Relaxed point defects in Cu2SiSe3 (Cc)

Each is one defect in a periodic cell, named by the atoms that it adds and removes. Nearby atoms may have rearranged, and its site needn't be the most stable one. Unless it was free, the lattice is the bulk crystal's, which may come from another functional.

One interstitial H atom (Cu16HSe24Si8, charge +1), loosely relaxed in r2SCAN:
49
Lattice="-5.4034 5.8645 6.3789 -5.4034 -5.8645 6.3789 7.9457 5.8645 6.2757" pbc="T T T"
Si -1.012 -0.963 3.237
Se 1.158 3.086 3.869
Se -2.162 0.954 4.006
Cu 4.495 4.897 6.242
Cu -2.068 -2.798 6.28
Cu 1.256 2.97 6.255
Cu -2.123 4.828 6.277
Si -2.014 1.022 6.411
Se 0.16 1.001 7.033
Se 3.523 2.886 7.037
Se -3.151 2.859 7.074
Se 6.802 4.943 7.097
Se -3.197 -0.888 7.186
Se 0.161 4.952 7.159
H -3.43 6.96 8.389
Cu 0.139 1.019 9.433
Cu 3.54 2.915 9.422
Cu 3.477 6.889 9.414
Cu -6.526 -2.959 9.489
Cu -6.52 1.034 9.502
Cu -3.085 2.85 9.451
Si -3.039 -0.96 9.59
Si 0.283 4.862 9.572
Se -0.874 -0.981 10.218
Se -4.213 4.825 10.192
Se 2.458 4.891 10.184
Cu -3.169 6.896 10.154
Se 2.485 8.894 10.209
Se -7.565 -0.958 10.26
Se 2.445 0.957 10.283
Se -7.526 3.042 10.271
Se -0.843 3.024 10.251
Se -4.22 0.945 10.36
Se -0.802 6.841 10.38
Cu -0.844 3.018 12.643
Cu -4.196 4.889 12.593
Cu 2.444 4.911 12.578
Cu 2.523 8.875 12.593
Si 2.446 1.029 12.657
Si -4.088 1.023 12.772
Si -0.721 6.909 12.79
Se -8.603 1.023 13.226
Se -1.917 1.03 13.397
Se -5.209 2.886 13.413
Se 1.444 2.909 13.38
Se 1.453 6.901 13.391
Se -1.91 4.979 13.514
Cu -5.181 2.934 15.786
Si -1.796 4.87 15.917

One interstitial H atom (Cu16HSe24Si8, charge -1), loosely relaxed in r2SCAN:
49
Lattice="-5.4034 5.8645 6.3789 -5.4034 -5.8645 6.3789 7.9457 5.8645 6.2757" pbc="T T T"
Cu -1.068 2.787 3.116
Si -1.059 -0.897 3.247
Se 1.211 3.033 3.905
Se -2.149 0.899 4.056
Cu -2.122 4.885 6.242
Cu 4.528 4.855 6.24
Cu -2.082 -2.914 6.259
Cu 1.26 3.003 6.28
Si -5.349 -4.878 6.455
Se 3.538 2.844 7.036
Se 0.234 1.016 7.083
Se -3.216 2.949 7.063
Se 6.834 4.931 7.083
Se -3.234 -1.01 7.153
Se 0.153 4.944 7.155
Si -2.034 1.027 7.278
H -2.08 0.897 8.763
Cu 3.581 2.895 9.431
Cu 3.598 6.847 9.386
Si -3.054 -1.007 9.55
Cu -6.521 0.999 9.478
Cu 0.293 0.981 9.507
Cu -3.204 3.01 9.481
Cu -3.198 6.898 9.482
Cu 0.218 8.735 9.46
Si 0.275 4.841 9.574
Se 2.462 4.877 10.147
Se -7.52 -1.032 10.221
Se -0.856 -1.022 10.222
Se -0.859 2.995 10.221
Se 2.513 8.839 10.172
Se 2.537 0.921 10.333
Se -7.494 3.023 10.254
Se -4.278 4.939 10.271
Se -0.88 6.779 10.335
Se -4.23 0.954 10.36
Cu 2.425 4.841 12.545
Cu -0.82 2.966 12.611
Cu 2.468 8.832 12.564
Si -4.1 1.006 12.748
Cu -4.233 4.859 12.668
Si -0.756 6.857 12.744
Se 1.423 6.843 13.345
Se -1.924 0.988 13.363
Se -5.221 2.849 13.441
Se 1.464 2.838 13.368
Se -8.574 0.99 13.456
Se -1.909 4.924 13.509
Si -1.759 4.83 15.926
